Relaxed point defects in Pb2ZrTiO6 (I4mm)

Each is one defect in a periodic cell, named by the atoms that it adds and removes. Nearby atoms may have rearranged, and its site needn't be the most stable one. Unless it was free, the lattice is the bulk crystal's, which may come from another functional.

One interstitial Zr atom (O36Pb12Ti6Zr7, charge +2), loosely relaxed in HSE06:
61
Lattice="8.5179 2.8393 -4.2139 -2.8393 8.5179 -4.2139 2.8393 8.5179 4.2139" pbc="T T T"
O 4.153 9.787 -6.911
Zr 5.582 11.264 -6.784
O 2.863 8.456 -4.701
O 5.486 11.187 -4.749
Zr 4.608 15.267 -4.663
O 5.773 5.797 -4.463
Pb 6.621 13.279 -4.51
Pb 5.686 8.81 -4.302
Pb 3.11 11.507 -4.35
Pb 8.388 16.786 -4.309
Pb -0.025 8.572 -4.203
O 1.401 12.78 -2.866
O 4.252 4.234 -2.69
O 1.318 7.024 -2.691
O 7.038 10.038 -2.686
O 4.301 15.587 -2.659
O 7.07 15.603 -2.692
O 6.971 4.213 -2.639
O 1.37 4.271 -2.616
Ti 5.553 5.583 -2.603
O -1.409 7.004 -2.648
Zr 8.559 8.626 -2.64
O 1.306 9.908 -2.649
O 4.341 9.869 -2.602
O -1.446 9.951 -2.619
Ti 0.104 11.462 -2.572
O 4.239 12.611 -2.564
O 4.206 6.937 -2.549
Zr 2.821 8.508 -2.478
Ti -0.084 5.662 -2.389
O 7.106 7.03 -2.441
Zr 2.794 2.787 -2.315
Zr 2.79 14.179 -2.29
Ti 5.668 17.023 -2.268
Ti 5.667 11.373 -2.155
Zr 8.468 14.17 -2.172
O 6.968 12.697 -1.967
O 0.238 11.607 -0.72
O 8.468 8.48 -0.557
O -0.086 5.651 -0.532
O 5.734 5.667 -0.521
O 2.737 2.725 -0.37
O 2.886 8.497 -0.443
O 5.566 11.098 -0.373
O 2.807 14.071 -0.362
Pb 0.332 8.518 -0.24
Pb 5.185 8.737 -0.175
Pb 2.995 5.812 -0.142
Pb 8.352 11.128 -0.074
Pb 0.094 2.837 -0.002
Pb 2.669 11.441 -0.013
Pb 5.48 14.143 0
O 1.459 4.229 1.484
O 1.378 9.866 1.53
O 1.499 7.144 1.592
O 4.171 7.105 1.578
O 4.175 9.84 1.642
O 7.151 9.841 1.626
O 1.439 12.747 1.594
Ti 2.802 8.524 1.928
O 2.801 8.544 3.711
